Relaxed point defects in Nb2Ni3Si (R-3m)

Each is one defect in a periodic cell, named by the atoms that it adds and removes. Nearby atoms may have rearranged, and its site needn't be the most stable one. Unless it was free, the lattice is the bulk crystal's, which may come from another functional.

One Nb vacancy (Nb15Ni24Si8, net moment 18.8 μB), relaxed in r2SCAN:
47
Lattice="-4.8333 2.7905 7.6602 -4.8333 -2.7905 -7.6602 0 -5.581 7.6602" pbc="T T T"
Si -4.833 -2.791 -7.649
Ni -4.833 -4.177 -5.741
Ni -6.034 -2.097 -5.741
Ni -3.632 -2.097 -5.741
Ni -4.833 -6.977 -1.897
Ni -8.459 -0.697 -1.897
Ni -1.207 -0.697 -1.897
Nb -4.833 -2.791 -0.667
Nb -4.833 -5.528 0.514
Nb -7.204 -1.422 0.514
Nb -2.463 -1.422 0.514
Ni -2.42 -5.583 1.908
Ni -6.034 -3.484 1.912
Ni -3.633 -3.484 1.912
Ni -1.208 -3.484 1.908
Ni -4.833 -1.404 1.912
Ni -6.045 0.696 1.908
Ni -3.622 0.696 1.908
Nb -4.833 -5.734 3.39
Nb -7.382 -1.319 3.39
Nb -2.284 -1.319 3.39
Si -4.833 -2.791 3.809
Nb -7.239 -4.18 4.289
Nb -2.427 -4.18 4.289
Nb -4.833 -0.012 4.289
Ni -6.054 -6.272 5.748
Ni -3.613 -6.272 5.748
Ni -4.833 -4.185 5.732
Ni -8.459 -2.107 5.748
Ni -6.041 -2.093 5.732
Ni -3.625 -2.093 5.732
Ni -1.208 -2.107 5.748
Ni -7.238 0.007 5.748
Ni -2.429 0.007 5.748
Nb -7.254 -4.188 7.17
Nb -2.413 -4.188 7.17
Nb -4.833 0.004 7.17
Si -4.833 -5.576 7.653
Si -7.246 -1.398 7.653
Si -2.421 -1.398 7.653
Nb -4.833 -2.791 8.154
Ni -2.413 -2.792 9.568
Ni -3.625 -0.694 9.568
Nb -4.833 -2.791 11.012
Si -7.22 -4.169 11.5
Si -2.446 -4.169 11.5
Si -4.833 -0.034 11.5

One Ni vacancy (Nb16Ni23Si8, net moment 21.8 μB), relaxed in r2SCAN:
47
Lattice="-4.8333 2.7905 7.6602 -4.8333 -2.7905 -7.6602 0 -5.581 7.6602" pbc="T T T"
Si -4.832 -5.578 -3.826
Si -2.417 -1.403 -3.806
Nb -4.848 -2.797 -3.338
Ni -6.04 -4.883 -1.915
Ni -3.618 -4.831 -1.926
Ni -3.618 -0.75 -1.904
Ni -6.04 -0.698 -1.915
Nb -4.848 -2.784 -0.492
Si -4.832 -0.003 -0.004
Nb -4.832 -5.584 0.485
Nb -7.25 -1.395 0.497
Nb -2.417 -1.388 0.481
Ni -2.417 -5.581 1.915
Ni -6.04 -3.486 1.916
Ni -3.624 -3.488 1.916
Ni -1.209 -3.488 1.916
Ni -4.833 -1.395 1.915
Ni 0 -1.395 1.915
Ni -8.457 0.697 1.914
Ni -6.043 0.697 1.914
Ni -3.627 0.695 1.914
Ni -1.206 0.695 1.914
Nb -4.832 -5.579 3.345
Nb -7.25 -1.403 3.349
Nb -2.417 -1.396 3.333
Si -7.25 -6.974 3.83
Si -4.834 -2.787 3.834
Nb -7.25 -4.191 4.319
Nb -2.417 -4.197 4.319
Nb -4.819 -0.007 4.322
Ni -4.833 -4.186 5.745
Ni 0 -4.186 5.745
Ni -3.627 -2.092 5.745
Ni -6.049 -2.04 5.734
Ni -2.417 0 5.745
Ni -3.627 2.092 5.745
Ni -6.049 2.04 5.756
Nb -7.25 -4.174 7.171
Nb -2.417 -4.181 7.171
Nb -4.819 0.007 7.168
Si -7.25 -1.387 7.636
Si -2.417 -1.397 7.66
Si -4.834 2.787 7.656
Nb -4.834 -2.793 8.145
Ni -2.417 -2.791 9.575
Ni -3.627 -0.695 9.576
Nb -4.834 -2.788 11.005

One Si vacancy (Nb16Ni24Si7, net moment 22.8 μB), relaxed in r2SCAN:
47
Lattice="-4.8333 2.7905 7.6602 -4.8333 -2.7905 -7.6602 0 -5.581 7.6602" pbc="T T T"
Ni -4.833 -4.164 -5.773
Ni -6.022 -2.104 -5.773
Ni -3.644 -2.104 -5.773
Si -2.417 -1.395 -3.83
Nb -4.833 -2.791 -3.329
Ni -3.626 -4.89 -1.91
Ni -2.411 -2.786 -1.91
Ni -6.048 -0.695 -1.91
Ni -3.619 -0.695 -1.91
Nb -4.833 -2.791 -0.481
Si -2.417 -4.186 0
Si -4.833 0 0
Nb -4.833 -5.586 0.484
Nb -7.254 -1.393 0.484
Nb -2.412 -1.393 0.484
Ni -2.422 -5.585 1.91
Ni -6.042 -3.489 1.914
Ni -3.624 -3.489 1.914
Ni -1.207 -3.482 1.91
Ni -4.833 -1.394 1.914
Ni -6.048 0.695 1.91
Ni -3.619 0.695 1.91
Nb -4.833 -5.578 3.339
Nb -7.248 -1.397 3.339
Nb -2.419 -1.397 3.339
Si -4.833 -2.791 3.83
Si 0 -2.791 3.83
Si -2.417 1.395 3.83
Nb -7.248 -4.184 4.322
Nb -2.419 -4.184 4.322
Nb -4.833 -0.003 4.322
Ni -4.833 -4.187 5.747
Ni -6.042 -2.092 5.747
Ni -3.624 -2.092 5.747
Ni -1.207 -2.099 5.751
Ni -2.422 0.004 5.751
Nb -7.254 -4.188 7.176
Nb -2.412 -4.188 7.176
Nb -4.833 0.005 7.176
Si -2.417 -1.395 7.66
Nb -4.833 -2.791 8.141
Ni -2.411 -2.795 9.57
Ni -3.626 -0.691 9.57
Nb -4.833 -2.791 10.989
Ni -6.022 -3.477 13.433
Ni -3.644 -3.477 13.433
Ni -4.833 -1.417 13.433
